Relaxed surfaces of BaHMnPY2O2F2 (R3m)

Miller indices refer to the conventional cell with roughly a = 3.9 Å, c = 35.7 Å. A slab's termination, or an adsorbate's site, needn't be the most stable one. Unless it was free, the lattice is the bulk crystal's, which may come from another functional.

A (0001) slab (4 Ba, 8 F, 4 H, 4 Mn, 8 O, 4 P and 8 Y atoms, net moment 3.3 μB), relaxed in r2SCAN with the first 12 atoms held:
40
Lattice="6.919 0 0 0 7.9683 0 0 0 25.3089" pbc="T T F"
Ba 4.591 0.005 11.092
Ba 1.132 1.988 11.092
Ba 4.591 3.989 11.092
Ba 1.132 5.972 11.092
F 3.436 1.996 12.304
F 6.895 3.98 12.304
F 3.436 5.98 12.304
F 6.895 7.965 12.304
F 4.592 0.002 13.785
F 1.132 1.99 13.785
F 4.592 3.986 13.785
F 1.132 5.975 13.785
Mn 2.311 0.036 8.44
Mn 5.771 1.956 8.44
Mn 2.311 4.02 8.44
Mn 5.771 5.941 8.44
P 3.468 2.016 8.456
P 0.008 3.961 8.456
P 3.468 6 8.456
P 0.008 7.945 8.456
H 2.283 0.04 10.156
H 5.743 1.952 10.156
H 2.283 4.025 10.156
H 5.743 5.936 10.156
Y 6.899 0 14.594
Y 3.44 1.992 14.594
Y 6.899 3.984 14.594
Y 3.44 5.977 14.594
O 2.286 0 15.161
O 5.746 1.993 15.161
O 2.286 3.984 15.161
O 5.746 5.977 15.161
O 6.901 0 16.899
O 3.441 1.992 16.899
O 6.901 3.984 16.899
O 3.441 5.976 16.899
Y 2.286 0 17.283
Y 5.746 1.992 17.283
Y 2.286 3.984 17.283
Y 5.746 5.976 17.283

A (01-18) slab (8 Ba, 16 F, 8 H, 8 Mn, 16 O, 8 P and 16 Y atoms), relaxed in r2SCAN with the first 28 atoms held:
80
Lattice="7.9683 0 0 3.9842 14.7959 0 0 0 27.4137" pbc="T T F"
H 3.978 0.686 11.722
H 7.962 0.686 11.722
O 1.993 6.772 12.143
O 5.977 6.772 12.143
Y 3.984 5.636 12.714
Y 7.968 5.636 12.714
F 1.99 4.216 13.055
F 5.975 4.216 13.055
Mn 5.982 11.924 13.313
Mn 9.966 11.924 13.313
Y 5.974 8.486 13.51
Y 9.958 8.486 13.51
F 1.996 1.623 13.936
F 5.98 1.623 13.936
P 3.973 10.82 13.898
P 7.957 10.82 13.898
O 3.986 7.374 14.1
O 7.97 7.374 14.1
Ba 3.989 14.751 14.085
Ba 7.973 14.751 14.085
H 5.983 13.327 14.429
H 9.967 13.327 14.429
O 3.983 4.617 14.85
O 7.968 4.617 14.85
Y 1.992 3.481 15.421
Y 5.977 3.481 15.421
F 3.986 2.062 15.762
F 7.97 2.062 15.762
H 1.999 3.447 7.076
H 5.984 3.447 7.076
Mn 1.991 1.723 7.614
Mn 5.975 1.723 7.614
Ba 3.988 4.664 8.406
Ba 7.972 4.664 8.406
F 1.996 6.289 8.393
F 5.98 6.289 8.393
P 3.974 1.246 8.747
P 7.958 1.246 8.747
O 3.985 8.898 9.712
O 7.97 8.898 9.712
Y 5.978 7.823 10.12
Y 9.962 7.823 10.12
F 3.986 6.347 10.38
F 7.97 6.347 10.38
Mn 3.987 14.152 10.382
Mn 7.971 14.152 10.382
Y 3.988 10.584 11.001
Y 7.972 10.584 11.001
F 3.981 3.899 11.097
F 7.965 3.899 11.097
P 5.993 12.927 11.094
P 9.978 12.927 11.094
Ba 1.988 2.169 11.234
Ba 5.972 2.169 11.234
O 5.977 9.551 11.55
O 9.961 9.551 11.55
Y 3.981 6.475 16.1
Y 7.966 6.475 16.1
Mn 3.984 9.695 16.17
Mn 7.969 9.695 16.17
P 5.972 8.456 16.603
P 9.956 8.456 16.603
F 3.982 14.213 16.751
F 7.967 14.213 16.751
Ba 5.973 12.376 16.853
Ba 9.957 12.376 16.853
O 1.993 5.17 16.951
O 5.977 5.17 16.951
O 1.993 2.39 17.418
O 5.977 2.39 17.418
H 3.98 11.031 17.406
H 7.964 11.031 17.406
Y 3.985 1.351 17.922
Y 7.969 1.351 17.922
F 1.99 0.147 18.655
F 5.974 0.147 18.655
Y 1.993 4.029 18.734
Y 5.977 4.029 18.734
O 3.985 3.265 19.203
O 7.969 3.265 19.203
